Relaxed point defects in AlInAs2 (P-4m2)

Each is one defect in a periodic cell, named by the atoms that it adds and removes. Nearby atoms may have rearranged, and its site needn't be the most stable one. Unless it was free, the lattice is the bulk crystal's, which may come from another functional.

One interstitial H atom (Al12As24HIn12, charge +1), loosely relaxed in r2SCAN:
49
Lattice="-4.1582 -8.3164 -5.8948 4.1582 -8.3164 5.8948 -8.3164 4.1582 5.8948" pbc="T T T"
In -2.063 -10.412 -2.923
In -6.256 -6.265 -2.936
In -2.485 -6.222 -2.545
As -6.174 -4.178 -1.359
As -2.047 -12.469 -1.299
As -6.227 -8.316 -1.306
As -2.065 -8.386 -1.242
As -2.062 -4.066 -1.235
Al -8.258 -4.246 -0.066
Al -4.14 -12.47 0.027
Al -8.301 -8.325 0.044
Al -12.434 -4.196 0.045
Al -4.173 -8.343 0.079
Al 0.04 -8.306 0.076
Al 0.042 -4.16 0.082
Al -4.167 -4.132 0.088
As -8.098 -2.087 1.176
As 0.001 -14.559 1.361
As -4.157 -10.416 1.401
As 0.018 -10.39 1.396
As -8.302 -6.243 1.378
As -4.142 -6.236 1.383
As 0.033 -6.233 1.401
As -4.189 -2.056 1.415
As -0.001 -2.084 1.414
H -9.498 -2.136 1.735
In -6.236 -10.407 2.984
In -2.068 -10.393 2.975
In -6.224 -6.241 2.974
In -2.056 -6.214 2.972
In 2.11 -6.234 3.009
In -2.09 -2.08 3.002
In -6.225 -2.074 3.077
As -2.026 -8.3 4.542
As -6.22 -12.487 4.573
As -6.223 -8.319 4.568
As 2.116 -8.314 4.601
As -6.229 -4.182 4.595
As -2.068 -4.157 4.586
As -6.231 0.029 4.601
Al -4.112 -8.242 5.835
Al -8.282 -8.29 5.936
Al 0.023 -8.316 5.929
Al -4.14 -4.154 5.935
As -4.142 -6.237 7.27
As 0.001 -6.236 7.256
As -4.15 -2.083 7.28
In -6.215 -6.205 8.866
In -2.065 -6.239 8.863

One interstitial H atom (Al12As24HIn12, charge -1), loosely relaxed in r2SCAN:
49
Lattice="-4.1582 -8.3164 -5.8948 4.1582 -8.3164 5.8948 -8.3164 4.1582 5.8948" pbc="T T T"
In -6.257 -6.163 -2.882
In -2.066 -6.18 -2.926
As -6.231 -8.318 -1.362
As -2.056 -8.304 -1.366
As -2.058 -12.494 -1.314
As -2.099 -4.135 -1.303
As -6.406 -4.155 -1.209
Al -4.149 -12.481 0
Al 0.018 -12.461 0.035
Al -4.133 -8.314 -0.024
Al -0.006 -8.329 0.02
Al -4.227 -4.153 -0.017
Al -0.005 -4.178 0.016
Al -12.031 -4.152 0.222
Al -8.786 -4.161 0.207
H -10.406 -4.152 1.088
As -4.117 -10.385 1.321
As -8.325 -6.31 1.349
As -4.148 -6.24 1.336
As -4.162 -2.076 1.344
As -0.005 -14.49 1.412
As 0.011 -10.391 1.396
As 0.042 -6.255 1.37
As 0.023 -2.139 1.386
As -8.328 -2.018 1.352
In -6.249 -10.345 2.826
In -6.236 -6.249 2.925
In -2.063 -6.247 2.933
In -6.243 -2.078 2.932
In -2.08 -2.079 2.934
In -2.083 -10.461 3.011
In 2.102 -10.342 3.02
In -10.375 -6.275 2.973
In 2.111 -6.303 3.028
As -6.256 -12.48 4.281
As -6.248 -8.336 4.516
As -2.046 -8.316 4.539
As -6.257 -4.167 4.523
As -2.075 -4.162 4.537
As -6.264 0.013 4.514
As 2.257 -8.326 4.681
Al -4.156 -8.313 5.85
Al 0.079 -8.322 5.859
Al -4.168 -4.168 5.862
Al -4.175 -0.017 5.851
As 0.031 -6.252 7.217
As -4.211 -6.249 7.19
As -4.206 -2.083 7.19
In -2.098 -6.296 8.718

One interstitial H atom (Al12As24HIn12, atomic moments summing to 0.4 μB), loosely relaxed in r2SCAN:
49
Lattice="-4.1582 -8.3164 -5.8948 4.1582 -8.3164 5.8948 -8.3164 4.1582 5.8948" pbc="T T T"
In -6.221 -6.244 -2.952
In -2.91 -6.239 -2.337
As -2.062 -12.469 -1.325
As -2.011 -8.408 -1.258
As -6.206 -8.311 -1.328
As -6.2 -4.159 -1.346
As -2.018 -4.072 -1.256
Al -4.139 -12.472 0.029
Al -8.274 -8.331 0.028
Al -4.123 -8.324 0.026
Al -8.279 -4.213 -0.029
Al -4.128 -4.15 0.031
As -0.01 -14.562 1.27
As -8.15 -2.083 1.259
As -4.161 -10.403 1.376
As 0.016 -10.408 1.389
As -8.28 -6.248 1.369
As -4.125 -6.235 1.364
As 0.036 -6.237 1.383
As -4.163 -2.071 1.385
As 0.021 -2.073 1.399
H -9.431 -2.079 2.049
In -6.221 -10.408 2.984
In -2.084 -10.393 2.967
In -10.36 -6.246 2.958
In -6.196 -6.233 2.966
In -2.055 -6.223 2.968
In 2.105 -6.238 2.998
In -6.189 -2.07 3.043
In -2.075 -2.073 2.981
As -6.222 -12.491 4.571
As -6.213 -8.312 4.563
As -2.046 -8.309 4.553
As 2.089 -8.326 4.571
As -6.198 -4.17 4.591
As -2.052 -4.152 4.57
As -6.206 0.018 4.6
Al -8.295 -8.295 5.901
Al -4.122 -8.266 5.872
Al 0.015 -8.318 5.928
Al -4.118 -4.153 5.929
Al -8.301 4.122 5.902
Al -8.253 -4.165 5.959
Al -8.258 0.007 5.965
As -4.142 -6.233 7.268
As -0.003 -6.238 7.259
As -4.141 -2.082 7.281
In -6.222 -6.233 8.858
In -2.066 -6.247 8.864
